Relaxed structures from a DFT study of a free-standing (-201) film of 6 cation layers cut from β (C2/m) Ga2O3; indexed on a 12.2 × 3.0 × 5.8 Å cell, 2×1 cell, with 4 H2O taken up on each face per 45 Å² cell

They can include metastable forms, forms that only their symmetry keeps from distorting, and reference structures, such as a clean host or a free molecule. Many lattices were held, and may come from another functional. Learned potentials proposed many of the starting structures, and made any amorphous part.

A film (24 Ga, 16 H and 44 O atoms), relaxed in r2SCAN+rVV10:
84
Lattice="6.0842 0 0 1.521 7.3714 0 0 0 31.5" pbc="T T F"
H 3.836 4.799 7.007
H 6.878 4.8 7.007
H 1.046 0.724 7.205
H 4.088 0.724 7.205
H 1.692 6.822 7.337
H 4.733 6.821 7.337
O 1.635 5.055 7.411
O 4.677 5.055 7.411
O 0.158 0.433 7.462
O 3.2 0.433 7.461
H 3.076 0.762 9.104
H 6.118 0.762 9.104
Ga 1.521 4.958 9.242
Ga 4.563 4.958 9.242
O 3.041 5.856 9.778
O 6.083 5.856 9.778
O 1.515 3.286 10.016
O 4.557 3.286 10.016
O 3.041 0.833 10.1
O 6.083 0.833 10.1
Ga 3.038 2.617 11.012
Ga 6.08 2.617 11.012
Ga 3.041 7.251 11.109
Ga 6.083 7.251 11.109
O 1.522 1.642 12.067
O 4.564 1.642 12.067
O 1.519 6.599 12.125
O 4.561 6.599 12.124
O 3.04 4.083 12.282
O 6.082 4.083 12.282
Ga 1.519 4.927 12.882
Ga 4.561 4.927 12.882
Ga 1.523 1.493 13.93
Ga 4.565 1.493 13.93
O 3.045 2.352 14.515
O 6.087 2.352 14.515
O 1.523 4.787 14.742
O 4.565 4.787 14.742
O 3.044 7.195 14.705
O 6.086 7.195 14.705
Ga 1.523 6.541 15.725
Ga 4.565 6.541 15.725
Ga 3.046 3.825 15.774
Ga 6.088 3.825 15.774
O 1.525 3.17 16.794
O 4.567 3.17 16.794
O 3.046 5.579 16.758
O 6.088 5.579 16.758
O 3.046 0.642 16.984
O 6.088 0.642 16.984
Ga 1.525 1.502 17.569
Ga 4.567 1.502 17.569
Ga 3.05 5.44 18.617
Ga 6.092 5.44 18.617
O 1.529 6.284 19.217
O 4.571 6.284 19.217
O 1.526 1.354 19.432
O 4.568 1.354 19.433
O 3.049 3.768 19.375
O 6.091 3.768 19.375
Ga 1.528 3.116 20.39
Ga 4.57 3.116 20.391
Ga 3.052 0.379 20.487
Ga 6.094 0.379 20.487
O 3.048 2.163 21.399
O 6.09 2.163 21.399
O 3.053 7.081 21.483
O 6.095 7.081 21.483
O 1.527 4.511 21.722
O 4.569 4.511 21.722
Ga 3.047 5.41 22.259
Ga 6.089 5.41 22.259
H 3.015 2.234 22.395
H 6.057 2.234 22.395
O 2.894 2.561 24.036
O 5.937 2.562 24.037
O 2.933 5.312 24.089
O 5.976 5.312 24.089
H 2.881 3.544 24.161
H 5.922 3.545 24.162
H 2.007 2.27 24.293
H 5.05 2.269 24.294
H 3.775 5.569 24.493
H 6.819 5.567 24.492

A film (24 Ga, 16 H and 44 O atoms), relaxed in r2SCAN+rVV10:
84
Lattice="6.0842 0 0 1.521 7.3714 0 0 0 31.5" pbc="T T F"
H 2.1 4.424 6.983
H 5.142 4.424 6.983
H 1.395 1.24 7.309
H 4.437 1.241 7.309
O 1.264 4.36 7.465
O 4.306 4.36 7.465
O 0.55 1.636 7.567
O 3.593 1.637 7.567
H 0.759 2.602 7.56
H 3.801 2.602 7.56
H 3.189 1.094 9.112
H 6.231 1.093 9.112
Ga 1.489 4.918 9.201
Ga 4.531 4.918 9.201
O 3.009 5.898 9.611
O 6.052 5.898 9.611
O 3.054 0.896 10.082
O 6.096 0.896 10.082
O 1.516 3.343 10.166
O 4.558 3.343 10.166
Ga 3.029 7.256 11.022
Ga 6.071 7.256 11.022
Ga 3.038 2.634 11.112
Ga 6.08 2.634 11.112
O 1.506 6.568 12.009
O 4.548 6.568 12.009
O 1.528 1.611 12.102
O 4.57 1.611 12.102
O 3.037 4.092 12.376
O 6.079 4.092 12.377
Ga 1.515 4.964 12.906
Ga 4.558 4.964 12.906
Ga 1.527 1.49 13.96
Ga 4.569 1.49 13.96
O 3.048 2.343 14.555
O 6.09 2.343 14.555
O 3.043 7.181 14.71
O 6.085 7.181 14.71
O 1.523 4.803 14.77
O 4.565 4.803 14.77
Ga 3.046 3.836 15.792
Ga 6.089 3.836 15.792
Ga 1.522 6.545 15.755
Ga 4.564 6.545 15.755
O 1.525 3.186 16.818
O 4.568 3.186 16.818
O 3.045 5.592 16.787
O 6.087 5.592 16.787
O 3.044 0.655 17.003
O 6.086 0.655 17.003
Ga 1.523 1.517 17.59
Ga 4.565 1.517 17.59
Ga 3.046 5.454 18.645
Ga 6.088 5.454 18.645
O 1.525 6.299 19.243
O 4.567 6.299 19.243
O 3.047 3.783 19.403
O 6.089 3.783 19.403
O 1.523 1.369 19.454
O 4.565 1.369 19.454
Ga 1.525 3.131 20.416
Ga 4.568 3.131 20.416
Ga 3.049 0.394 20.51
Ga 6.091 0.394 20.51
O 3.046 2.177 21.424
O 6.088 2.177 21.424
O 3.05 7.098 21.507
O 6.092 7.098 21.507
O 1.525 4.527 21.747
O 4.567 4.527 21.747
Ga 3.045 5.427 22.283
Ga 6.087 5.427 22.283
H 3.011 2.248 22.42
H 6.053 2.248 22.42
O 2.887 2.579 24.062
O 5.928 2.579 24.062
O 2.931 5.33 24.113
O 5.973 5.329 24.113
H 2.874 3.562 24.186
H 5.916 3.562 24.186
H 2 2.287 24.32
H 5.041 2.288 24.319
H 3.773 5.584 24.516
H 6.815 5.585 24.517

A film (24 Ga, 16 H and 44 O atoms), relaxed in r2SCAN+rVV10:
84
Lattice="6.0842 0 0 1.521 7.3714 0 0 0 31.5" pbc="T T F"
H 3.832 4.804 6.997
H 6.876 4.803 6.996
H 1.045 0.727 7.194
H 4.085 0.727 7.193
H 1.689 6.825 7.326
H 4.731 6.825 7.326
O 1.633 5.06 7.401
O 4.674 5.06 7.401
O 0.156 0.437 7.451
O 3.198 0.436 7.451
H 3.073 0.768 9.092
H 6.116 0.767 9.092
Ga 1.518 4.963 9.231
Ga 4.56 4.963 9.231
O 3.038 5.862 9.768
O 6.08 5.862 9.767
O 1.513 3.291 10.005
O 4.554 3.291 10.005
O 3.038 0.839 10.089
O 6.08 0.839 10.089
Ga 3.035 2.622 11.001
Ga 6.077 2.622 11.001
Ga 3.038 7.258 11.098
Ga 6.08 7.258 11.098
O 1.519 1.648 12.057
O 4.561 1.648 12.057
O 1.516 6.605 12.112
O 4.559 6.605 12.112
O 3.037 4.089 12.27
O 6.079 4.089 12.269
Ga 1.516 4.933 12.869
Ga 4.558 4.933 12.868
Ga 1.519 1.499 13.92
Ga 4.562 1.5 13.921
O 3.04 2.36 14.506
O 6.083 2.36 14.507
O 1.518 4.794 14.728
O 4.562 4.795 14.726
O 3.039 7.201 14.692
O 6.082 7.203 14.696
Ga 4.56 6.549 15.716
Ga 1.519 6.55 15.718
Ga 3.042 3.837 15.757
Ga 6.085 3.837 15.76
O 3.041 5.586 16.74
O 6.082 5.584 16.748
O 1.521 3.191 16.794
O 4.562 3.193 16.789
O 3.038 0.66 16.965
O 6.083 0.662 16.967
Ga 1.52 1.518 17.559
Ga 4.559 1.519 17.553
Ga 3.044 5.432 18.599
Ga 6.081 5.432 18.611
O 1.523 6.287 19.169
O 4.559 6.289 19.18
O 1.52 1.373 19.423
O 4.555 1.384 19.409
O 3.044 3.796 19.424
O 6.088 3.787 19.434
Ga 6.087 0.378 20.425
Ga 1.526 3.126 20.438
Ga 4.561 3.122 20.43
Ga 3.037 0.385 20.452
O 6.073 2.128 21.41
O 3.036 2.161 21.407
O 3.038 7.063 21.441
O 6.086 7.073 21.385
O 1.52 4.505 21.793
O 4.587 4.501 21.808
Ga 3.054 5.424 22.289
Ga 6.096 5.454 22.268
H 5.996 1.927 22.375
H 3.04 2.232 22.414
H 5.335 0.285 23.974
O 5.656 1.222 23.959
O 3.131 2.516 24.008
O 6.285 5.959 24.031
O 3.164 5.372 24.119
H 4.02 2.181 24.221
H 3.164 3.484 24.171
H 0.388 1.237 24.47
H 2.298 5.581 24.499
H 5.447 5.865 24.504
